Relaxed structures from a DFT study of cyclo[C(CH3)CH2CH2CHCH] adsorbed on Rh(111)

They can include metastable forms and reference structures, such as a clean host or a free molecule. Learned potentials proposed many of the starting structures, and made any amorphous part.

A slab (C6H9Rh64), relaxed in rev-vdW-DF2 with the first 32 atoms held:
79
Lattice="10.7803 0 0 -5.3901 9.336 0 0 0 25" pbc="T T F"
Rh 0 1.556 6
Rh 2.695 1.556 6
Rh 5.39 1.556 6
Rh 8.085 1.556 6
Rh -1.347 3.89 6
Rh 1.347 3.89 6
Rh 4.043 3.89 6
Rh 6.738 3.89 6
Rh -2.695 6.224 6
Rh 0 6.224 6
Rh 2.695 6.224 6
Rh 5.39 6.224 6
Rh -4.043 8.558 6
Rh -1.348 8.558 6
Rh 1.348 8.558 6
Rh 4.043 8.558 6
Rh 1.347 0.778 8.2
Rh 4.043 0.778 8.2
Rh 6.738 0.778 8.2
Rh 9.433 0.778 8.2
Rh 0 3.112 8.2
Rh 2.695 3.112 8.2
Rh 5.39 3.112 8.2
Rh 8.085 3.112 8.2
Rh -1.347 5.446 8.2
Rh 1.347 5.446 8.2
Rh 4.043 5.446 8.2
Rh 6.738 5.446 8.2
Rh -2.695 7.78 8.2
Rh 0 7.78 8.2
Rh 2.695 7.78 8.2
Rh 5.39 7.78 8.2
Rh 2.69 0.006 10.36
Rh 5.391 0.007 10.361
Rh 8.084 0.021 10.38
Rh 10.769 0.007 10.36
Rh 1.329 2.337 10.373
Rh 4.042 2.338 10.363
Rh 6.743 2.337 10.369
Rh 9.417 2.344 10.381
Rh -2.695 4.666 10.37
Rh -0.03 4.653 10.402
Rh 2.686 4.67 10.365
Rh 5.406 4.659 10.381
Rh -1.349 7.003 10.358
Rh 1.342 7.003 10.364
Rh 4.036 7.007 10.358
Rh 6.736 7.002 10.36
Rh 0.021 1.551 12.532
Rh 2.701 1.565 12.528
Rh 5.373 1.551 12.525
Rh 1.36 3.9 12.534
Rh 4.034 3.895 12.532
Rh 0.011 6.248 12.524
Rh 2.691 6.23 12.53
Rh 5.374 6.24 12.528
Rh -2.709 6.269 12.514
Rh 4.037 8.541 12.518
Rh -4.044 8.562 12.52
Rh -1.352 8.574 12.522
Rh 1.338 8.565 12.529
Rh 8.108 1.535 12.622
Rh 6.701 3.918 12.553
Rh -1.343 3.943 12.715
H -0.304 1.174 14.514
C 8.167 3.345 14.545
C 8.367 1.904 14.683
H 7.161 3.802 14.673
C -1.417 4.088 14.863
H -2.278 6.089 14.943
H 7.557 1.322 15.141
C 9.783 1.707 15.233
H 0.591 3.265 15.273
H -0.523 6.025 15.262
C -1.475 5.488 15.41
C -0.465 3.119 15.556
H 9.787 1.033 16.104
H -1.673 5.456 16.5
H -0.534 3.309 16.645

A slab (C6H9Rh64), relaxed in rev-vdW-DF2 with the first 32 atoms held:
79
Lattice="10.7803 0 0 -5.3901 9.336 0 0 0 25" pbc="T T F"
Rh 0 1.556 6
Rh 2.695 1.556 6
Rh 5.39 1.556 6
Rh 8.085 1.556 6
Rh -1.347 3.89 6
Rh 1.347 3.89 6
Rh 4.043 3.89 6
Rh 6.738 3.89 6
Rh -2.695 6.224 6
Rh 0 6.224 6
Rh 2.695 6.224 6
Rh 5.39 6.224 6
Rh -4.043 8.558 6
Rh -1.348 8.558 6
Rh 1.348 8.558 6
Rh 4.043 8.558 6
Rh 1.347 0.778 8.2
Rh 4.043 0.778 8.2
Rh 6.738 0.778 8.2
Rh 9.433 0.778 8.2
Rh 0 3.112 8.2
Rh 2.695 3.112 8.2
Rh 5.39 3.112 8.2
Rh 8.085 3.112 8.2
Rh -1.347 5.446 8.2
Rh 1.347 5.446 8.2
Rh 4.043 5.446 8.2
Rh 6.738 5.446 8.2
Rh -2.695 7.78 8.2
Rh 0 7.78 8.2
Rh 2.695 7.78 8.2
Rh 5.39 7.78 8.2
Rh 2.688 0.006 10.361
Rh 5.387 0 10.36
Rh 10.774 0.001 10.365
Rh -1.348 2.339 10.361
Rh 4.033 2.348 10.37
Rh 6.732 2.338 10.361
Rh 1.345 2.354 10.382
Rh -2.695 4.672 10.361
Rh 0.004 4.67 10.37
Rh 2.681 4.678 10.387
Rh 5.38 4.676 10.359
Rh -1.334 6.995 10.376
Rh 1.347 6.999 10.369
Rh 4.01 6.986 10.402
Rh 6.727 7.006 10.363
Rh 2.692 9.334 10.36
Rh 2.691 1.549 12.528
Rh -0.013 1.552 12.528
Rh 5.39 1.554 12.527
Rh 8.079 1.564 12.525
Rh -1.377 3.887 12.521
Rh 4.068 3.881 12.527
Rh 6.74 3.895 12.523
Rh -2.703 6.232 12.529
Rh 5.407 6.236 12.524
Rh -0.034 6.261 12.542
Rh -4.047 8.564 12.53
Rh -1.361 8.575 12.529
Rh 1.345 8.589 12.518
Rh 4.041 8.571 12.527
Rh 1.333 3.864 12.622
Rh 2.704 6.221 12.722
H 4.294 4.448 14.589
C 1.42 5.668 14.573
C 1.238 4.221 14.698
H 0.585 6.378 14.728
C 2.784 6.052 14.866
H 0.242 3.876 15.003
H 2.756 2.699 15.249
H 2.464 8.171 15.217
C 3.515 4.785 15.328
H 4.163 7.648 15.363
C 2.423 3.713 15.516
C 3.118 7.351 15.551
H 4.094 4.976 16.247
H 2.112 3.686 16.578
H 2.997 7.236 16.646

A slab (C6H9Rh64), relaxed in rev-vdW-DF2 with the first 32 atoms held:
79
Lattice="10.7803 0 0 -5.3901 9.336 0 0 0 25" pbc="T T F"
Rh 0 1.556 6
Rh 2.695 1.556 6
Rh 5.39 1.556 6
Rh 8.085 1.556 6
Rh -1.347 3.89 6
Rh 1.347 3.89 6
Rh 4.043 3.89 6
Rh 6.738 3.89 6
Rh -2.695 6.224 6
Rh 0 6.224 6
Rh 2.695 6.224 6
Rh 5.39 6.224 6
Rh -4.043 8.558 6
Rh -1.348 8.558 6
Rh 1.348 8.558 6
Rh 4.043 8.558 6
Rh 1.347 0.778 8.2
Rh 4.043 0.778 8.2
Rh 6.738 0.778 8.2
Rh 9.433 0.778 8.2
Rh 0 3.112 8.2
Rh 2.695 3.112 8.2
Rh 5.39 3.112 8.2
Rh 8.085 3.112 8.2
Rh -1.347 5.446 8.2
Rh 1.347 5.446 8.2
Rh 4.043 5.446 8.2
Rh 6.738 5.446 8.2
Rh -2.695 7.78 8.2
Rh 0 7.78 8.2
Rh 2.695 7.78 8.2
Rh 5.39 7.78 8.2
Rh 5.388 0.005 10.367
Rh 1.335 2.328 10.37
Rh 4.035 2.334 10.362
Rh 6.735 2.333 10.363
Rh 9.427 2.33 10.359
Rh -0.005 4.671 10.361
Rh 2.691 4.676 10.361
Rh 5.384 4.69 10.377
Rh 8.076 4.677 10.361
Rh -1.357 7.01 10.361
Rh 1.346 7.01 10.359
Rh 4.04 7.012 10.369
Rh 6.729 7.014 10.368
Rh -2.717 9.332 10.382
Rh 2.719 9.324 10.401
Rh 5.384 9.327 10.389
Rh -0.019 1.597 12.524
Rh 2.693 1.571 12.526
Rh 5.38 1.564 12.531
Rh 8.057 1.581 12.525
Rh -1.361 3.905 12.522
Rh 1.343 3.906 12.53
Rh 4.029 3.886 12.53
Rh 6.725 3.896 12.528
Rh -2.686 6.217 12.522
Rh -0.01 6.227 12.525
Rh 2.663 6.226 12.516
Rh 5.37 6.199 12.54
Rh -1.344 8.563 12.527
Rh 1.325 8.565 12.529
Rh -4.015 8.573 12.628
Rh 4.031 8.58 12.726
H -0.625 1.511 14.59
C 5.173 7.752 14.573
H 4.986 6.672 14.728
C -4.27 8.329 14.706
C 4.148 8.732 14.864
H -3.466 7.648 15.011
H 2.488 7.376 15.222
C 10.257 0.669 15.329
H 1.66 1.074 15.255
H 2.075 9.104 15.376
C 0.954 0.273 15.522
C 2.864 8.355 15.557
H 9.796 1.071 16.247
H 1.134 0.02 16.585
H 3.031 8.306 16.651
